Relaxed surfaces of Cu2ZnSiTeS3 (Cm)

Miller indices refer to the conventional cell with roughly a = 7.8 Å, b = 7.6 Å, c = 6.6 Å, beta = 124.9°. A slab's termination, or an adsorbate's site, needn't be the most stable one. Unless it was free, the lattice is the bulk crystal's, which may come from another functional.

A (221) slab (12 Cu, 18 S, 6 Si, 6 Te and 6 Zn atoms), relaxed in r2SCAN+rVV10 with the first 16 atoms held:
48
Lattice="5.3458 0 0 -0.1426 15.1104 0 0 0 24.1499" pbc="T T F"
Cu 1.142 0.804 10.951
S 5.183 2.672 11.115
Zn 1.327 4.514 11.198
Te 5.18 6.617 11.178
Cu 1.415 8.606 11.204
S -0.104 13.928 11.235
S -0.04 10.366 11.258
Si 1.109 12.182 11.288
Cu 3.676 10.228 12.862
S 2.371 12.095 13.026
Te 2.511 0.929 13.089
Cu 4.092 2.919 13.114
S 2.573 8.24 13.146
Zn 3.861 13.938 13.109
S 2.637 4.679 13.168
Si 3.786 6.495 13.199
Te 5.122 2.735 7.121
S 0.115 6.533 7.08
S 5.101 14.002 7.076
S 5.13 9.981 7.323
Cu 0.468 12.041 7.703
Zn 1.06 0.586 7.891
Cu 1.075 4.721 7.911
Si 0.749 8.264 8.009
Cu 4.079 6.537 8.9
S 2.5 8.273 9.195
Te 2.469 12.341 9.208
Cu 4.262 14.256 9.154
Si 3.926 2.751 9.308
S 2.759 4.583 9.319
Zn 3.931 10.272 9.325
S 2.816 0.891 9.385
S 5.036 6.318 14.948
S -0.016 2.676 15.035
Zn 1.114 8.127 15.03
Te 5.08 10.405 14.996
S -0.114 14.049 15.09
Si 1.114 0.832 15.15
Cu 1.407 4.577 15.151
Cu 1.484 12.272 15.256
Cu 3.395 14.061 16.338
Zn 3.457 2.839 16.432
Cu 3.384 6.723 16.418
Si 3.027 10.513 16.351
S 2.346 0.795 16.87
S 2.338 8.615 16.979
S 2.508 12.27 17.322
Te 2.322 4.781 17.533

A (221) slab (24 Cu, 36 S, 12 Si, 12 Te and 12 Zn atoms), relaxed in r2SCAN+rVV10 with the first 36 atoms held:
96
Lattice="10.6915 0 0 -0.1426 15.1104 0 0 0 25.7232" pbc="T T F"
Cu 1.142 0.804 10.951
Cu 6.488 0.804 10.951
S 5.183 2.672 11.115
S 10.529 2.672 11.115
Zn 1.327 4.514 11.198
Zn 6.673 4.514 11.198
Te 5.18 6.617 11.178
Te 10.526 6.617 11.178
Cu 1.415 8.606 11.204
Cu 6.761 8.606 11.204
S -0.104 13.928 11.235
S 5.242 13.928 11.235
S -0.04 10.366 11.258
S 5.306 10.366 11.258
Si 1.109 12.182 11.288
Si 6.455 12.182 11.288
Cu 3.676 10.228 12.862
Cu 9.022 10.228 12.862
S 2.371 12.095 13.026
S 7.717 12.095 13.026
Te 2.511 0.929 13.089
Te 7.857 0.929 13.089
Cu 4.092 2.919 13.114
Cu 9.438 2.919 13.114
S 2.573 8.24 13.146
S 7.919 8.24 13.146
Zn 3.861 13.938 13.109
Zn 9.207 13.938 13.109
S 2.637 4.679 13.168
S 7.983 4.679 13.168
Si 3.786 6.495 13.199
Si 9.132 6.495 13.199
Cu 1.007 4.54 14.772
Cu 6.353 4.54 14.772
S 5.048 6.408 14.936
S 10.394 6.408 14.936
Te 5.118 2.734 7.124
Te 10.456 2.708 7.107
S 0.103 6.504 7.132
S 5.457 6.551 7.134
S 5.091 13.998 7.112
S 5.128 9.981 7.344
S -0.032 10.013 7.392
S 0.115 13.811 7.408
Cu 5.801 12.038 7.731
Zn 1.099 0.646 7.912
Zn 6.38 0.589 7.911
Cu 1.077 4.686 7.903
Cu 6.411 4.724 7.918
Si 0.789 8.256 7.984
Si 6.144 8.294 8.002
Cu 4.026 6.482 8.918
Cu 9.368 6.505 8.92
Te 2.33 12.35 9.097
S 2.515 8.234 9.209
S 7.877 8.299 9.2
Te 7.831 12.33 9.199
Cu 4.2 14.14 9.19
Cu 9.585 14.287 9.163
Si 3.928 2.74 9.313
Si 9.272 2.742 9.308
S 2.745 4.553 9.319
S 8.096 4.559 9.318
Zn 3.858 10.304 9.328
Zn 9.368 10.297 9.27
S 2.841 0.886 9.414
S 8.16 0.877 9.386
Te 5.064 10.375 14.925
S 5.247 2.564 15.043
Zn 6.483 8.225 14.993
Te 10.406 10.447 15.043
Si 1.094 0.77 15.147
Si 6.447 0.764 15.148
S 10.586 2.586 15.054
Zn 1.195 8.238 15.114
S 5.221 13.994 15.09
S 10.518 14.04 15.08
Cu 1.455 12.357 15.202
Cu 6.779 12.208 15.313
Si 8.318 10.589 16.327
Zn 3.394 2.677 16.446
Zn 8.718 2.807 16.439
Cu 3.419 6.639 16.446
Cu 8.696 6.708 16.392
Cu 3.377 13.876 16.353
Cu 8.715 14.06 16.364
S 2.324 0.64 16.861
S 7.638 0.771 16.894
S 2.374 8.491 17.067
S 7.71 8.655 17.07
Si 3.709 10.205 17.143
Te 2.139 4.664 17.241
S 2.535 12.006 17.17
Te 7.439 4.776 17.272
S 7.829 12.304 17.388
Cu 5.728 9.475 17.733

A (221) slab (18 Cu, 27 S, 9 Si, 9 Te and 9 Zn atoms), relaxed in r2SCAN+rVV10 with the first 24 atoms held:
72
Lattice="5.3458 0 0 -0.1426 15.1104 0 0 0 29.8815" pbc="T T F"
Cu 3.676 10.228 12.862
S 2.371 12.095 13.026
Te 2.511 0.929 13.089
Cu 4.092 2.919 13.114
S 2.573 8.24 13.146
Zn 3.861 13.938 13.109
S 2.637 4.679 13.168
Si 3.786 6.495 13.199
Cu 1.007 4.54 14.772
S 5.048 6.408 14.936
Zn 1.192 8.251 15.019
Te 5.045 10.353 14.999
Cu 1.28 12.343 15.025
Si 1.117 0.807 15.109
S 5.25 2.553 15.056
S 5.171 14.102 15.079
Cu 3.541 13.964 16.683
S 2.379 0.721 16.847
Zn 3.869 2.563 16.93
Te 2.376 4.666 16.91
Cu 3.957 6.655 16.935
S 2.502 8.415 16.989
Si 3.651 10.231 17.02
S 2.438 11.977 16.967
S 0.121 6.508 7.033
S 5.108 13.977 7.04
Te 5.141 2.716 7.076
S 5.103 9.947 7.334
Cu 0.452 12.008 7.683
Zn 1.06 0.56 7.863
Cu 1.096 4.706 7.874
Si 0.716 8.222 8.024
Cu 4.144 6.55 8.895
Cu 4.22 14.252 9.09
S 2.487 8.246 9.191
Te 2.453 12.322 9.181
Si 3.939 2.746 9.254
S 2.792 4.592 9.27
Zn 3.919 10.255 9.341
S 2.81 0.897 9.364
Cu 1.132 0.789 10.931
S 5.197 2.687 11.054
Zn 1.389 4.488 11.153
Te 5.232 6.623 11.177
Cu 1.465 8.642 11.215
S 5.185 13.932 11.183
S -0.043 10.346 11.265
Si 1.1 12.203 11.268
Cu 0.897 8.286 18.588
S 4.909 10.136 18.799
Te 4.939 14.092 18.805
Cu 1.293 0.988 18.878
S 5.116 6.322 18.885
Zn 1.081 11.978 18.883
S 5.135 2.723 18.961
Si 0.976 4.522 18.96
S 2.218 4.384 20.722
Te 2.27 8.46 20.745
S 2.535 0.727 20.783
Zn 3.661 6.184 20.758
S 2.447 12.101 20.836
Cu 3.915 2.647 20.943
Si 3.533 14 20.873
Cu 4.025 10.319 21.023
Si 0.226 8.565 22.112
Cu 0.608 12.11 22.08
Zn 0.668 0.896 22.19
Cu 0.563 4.784 22.189
S 4.76 13.957 22.594
S 4.86 6.676 22.734
S 5.062 10.328 23.078
Te 4.874 2.826 23.307
